Relaxed structures: I4/mcm CuAl2(110) on P3121 Se(10-10)

2 cells of CuAl2(110) on 2 of Se(10-10), with [1-1-1] along [0001]; the film is strained by +4.3% and +2.5% in the plane and −2.8% along its normal. The learned potential PET-MAD placed the film on the substrate, for up to three pairs of terminations. DFT then relaxed up to 6 Å on each side of the interface, with the rest of the substrate held and the rest of the film rigid, and the same atoms of each slab alone.

The interface (24 Al, 12 Cu and 36 Se atoms), relaxed in r2SCAN+rVV10:
72
Lattice="0 5.0312 0 -8.6239 0 0 0 0 46.08" pbc="T T F"
Se -6.022 4.926 6.649
Se -1.71 4.926 6.649
Se -7.439 1.598 7.428
Se -3.127 1.598 7.428
Se -6.005 3.26 8.344
Se -1.693 3.26 8.344
Se -8.168 5.018 10.529
Se -3.856 5.018 10.529
Se -5.294 1.677 11.373
Se -0.982 1.677 11.373
Se -8.133 3.354 12.224
Se -3.821 3.354 12.224
Se -5.977 0 14.257
Se -1.665 0 14.257
Se -7.45 1.677 15.108
Se -3.138 1.677 15.108
Se -5.977 3.354 15.958
Se -1.665 3.354 15.958
Se -8.133 0 17.991
Se -3.821 0 17.991
Se -5.294 1.677 18.842
Se -0.982 1.677 18.842
Se -8.133 3.354 19.693
Se -3.821 3.354 19.693
Se -5.977 0 21.725
Se -1.665 0 21.725
Se -3.164 1.697 22.521
Se -7.558 1.746 22.846
Se -1.69 3.378 23.393
Se -5.835 3.544 23.448
Se -8.061 0.809 24.795
Se -3.445 4.837 25.509
Se -4.924 1.258 26.761
Se -2.153 3.195 26.799
Se -6.721 3.443 27.774
Se -0.529 1.012 27.929
Al -6.803 0.843 28.534
Al -0.36 3.555 28.649
Al -4.091 0.852 29.016
Al -3.123 3.554 29.012
Al -5.811 3.475 30.199
Al -1.482 0.915 30.311
Cu -5.841 0.95 30.812
Cu -1.448 3.445 30.873
Cu -3.648 2.21 30.964
Cu -7.947 4.691 30.974
Al -7.934 2.192 31.668
Al -3.665 4.714 31.736
Al -2.145 2.137 33.019
Al -5.158 2.252 33.003
Al -6.486 4.667 32.998
Al -0.805 4.756 33.006
Al -7.97 2.195 34.403
Al -3.658 4.71 34.403
Cu -5.813 0.939 35.1
Cu -3.656 2.196 35.095
Cu -1.501 3.454 35.1
Cu -7.968 4.712 35.095
Al -1.502 0.938 35.783
Al -5.814 3.454 35.783
Al -4.348 0.905 37.123
Al -7.283 0.969 37.123
Al -0.037 3.421 37.123
Al -2.971 3.484 37.123
Al -1.502 0.938 38.552
Al -5.814 3.454 38.552
Cu -5.813 0.94 39.185
Cu -3.657 2.195 39.191
Cu -1.501 3.456 39.185
Cu -7.969 4.711 39.191
Al -7.97 2.197 39.539
Al -3.659 4.713 39.539

The strained slab of I4/mcm CuAl2(110) alone (24 Al and 12 Cu atoms), relaxed in r2SCAN+rVV10:
36
Lattice="0 5.0312 0 -8.6239 0 0 0 0 24" pbc="T T F"
Al -4.258 0.884 6.633
Al -7.324 0.971 6.633
Al -8.567 3.4 6.633
Al -3.014 3.487 6.633
Al -1.479 0.927 8.026
Al -5.791 3.443 8.02
Cu -5.791 0.927 8.693
Cu -3.635 2.185 8.738
Cu -1.478 3.443 8.692
Cu -7.946 4.701 8.739
Al -7.945 2.186 9.377
Al -3.635 4.7 9.377
Al -2.151 2.106 10.795
Al -5.117 2.264 10.795
Al -6.463 4.622 10.795
Al -0.806 4.78 10.795
Al -7.947 2.183 12.157
Al -3.635 4.698 12.157
Cu -3.634 2.184 12.849
Cu -7.946 4.7 12.849
Cu -5.79 0.927 12.854
Cu -1.478 3.443 12.854
Al -1.479 0.926 13.536
Al -5.791 3.442 13.536
Al -4.326 0.893 14.876
Al -7.261 0.957 14.876
Al -0.014 3.409 14.876
Al -2.949 3.472 14.876
Al -1.479 0.926 16.305
Al -5.791 3.442 16.305
Cu -5.79 0.928 16.939
Cu -3.635 2.183 16.945
Cu -1.478 3.444 16.939
Cu -7.947 4.699 16.945
Al -7.948 2.185 17.293
Al -3.636 4.701 17.293

The interface (24 Al, 12 Cu and 36 Se atoms), relaxed in r2SCAN+rVV10:
72
Lattice="0 5.0312 0 -8.6239 0 0 0 0 48" pbc="T T F"
Se -6.022 4.926 7.182
Se -1.71 4.926 7.182
Se -7.439 1.598 7.961
Se -3.127 1.598 7.961
Se -6.005 3.26 8.877
Se -1.693 3.26 8.877
Se -8.168 5.018 11.061
Se -3.856 5.018 11.061
Se -5.294 1.677 11.906
Se -0.982 1.677 11.906
Se -8.133 3.354 12.757
Se -3.821 3.354 12.757
Se -5.977 0 14.79
Se -1.665 0 14.79
Se -7.45 1.677 15.64
Se -3.138 1.677 15.64
Se -5.977 3.354 16.491
Se -1.665 3.354 16.491
Se -8.133 0 18.524
Se -3.821 0 18.524
Se -5.294 1.677 19.375
Se -0.982 1.677 19.375
Se -8.133 3.354 20.225
Se -3.821 3.354 20.225
Se -5.977 0 22.258
Se -1.665 0 22.258
Se -3.193 1.67 22.971
Se -7.388 1.677 23.199
Se -1.846 3.367 23.949
Se -5.907 3.372 23.977
Se -4.417 0.47 26.169
Se -0.527 0.29 26.414
Se -2.513 1.617 26.632
Se -0.094 3.721 28.176
Se -6.225 1.696 28.563
Al -2.041 2.373 29.047
Se -3.784 4.002 29.075
Al -7.048 0.296 30.194
Cu -4.759 1.774 30.512
Cu -2.63 0.453 30.555
Cu -7.016 2.872 30.628
Cu -0.544 4.163 30.556
Al -0.607 1.663 31.322
Al -4.782 4.208 31.375
Al -3.353 1.707 32.605
Al -1.994 4.145 32.623
Al -7.683 4.193 32.641
Al -6.27 1.616 32.66
Al -0.542 1.685 34.027
Al -4.814 4.213 34.12
Cu -2.668 0.426 34.742
Cu -4.815 1.687 34.727
Cu -6.981 2.939 34.725
Cu -0.524 4.197 34.714
Al -6.99 0.434 35.468
Al -2.679 2.949 35.468
Al -4.158 0.381 36.805
Al -1.193 0.495 36.804
Al -8.47 2.896 36.805
Al -5.505 3.01 36.804
Al -6.986 0.436 38.183
Al -2.674 2.951 38.183
Cu -2.678 0.438 38.855
Cu -4.834 1.695 38.859
Cu -6.99 2.954 38.855
Cu -0.522 4.211 38.859
Al -0.52 1.695 39.487
Al -4.832 4.21 39.487
Al -6.312 1.637 40.918
Al -3.357 1.753 40.918
Al -2 4.153 40.918
Al -7.669 4.268 40.918

The strained slab of I4/mcm CuAl2(110) alone (24 Al and 12 Cu atoms), relaxed in r2SCAN+rVV10:
36
Lattice="0 5.0312 0 -8.6239 0 0 0 0 24" pbc="T T F"
Al -6.941 0.415 6.588
Al -2.629 2.93 6.588
Cu -2.629 0.415 7
Cu -4.785 1.673 6.982
Cu -6.941 2.93 7
Cu -0.473 4.188 6.982
Al -0.473 1.673 7.616
Al -4.785 4.188 7.616
Al -6.246 1.626 9.053
Al -3.323 1.718 9.053
Al -1.934 4.141 9.053
Al -7.634 4.234 9.053
Al -0.472 1.673 10.42
Al -4.784 4.189 10.42
Cu -2.628 0.414 11.115
Cu -4.785 1.673 11.12
Cu -6.94 2.93 11.115
Cu -0.472 4.189 11.12
Al -6.941 0.414 11.838
Al -2.629 2.93 11.838
Al -4.109 0.361 13.176
Al -1.144 0.475 13.175
Al -8.421 2.877 13.176
Al -5.456 2.991 13.175
Al -6.936 0.416 14.554
Al -2.624 2.932 14.554
Cu -2.629 0.419 15.226
Cu -4.784 1.676 15.23
Cu -6.941 2.934 15.226
Cu -0.472 4.191 15.23
Al -0.47 1.675 15.858
Al -4.782 4.191 15.858
Al -6.263 1.617 17.289
Al -3.308 1.733 17.289
Al -1.95 4.133 17.289
Al -7.62 4.249 17.289
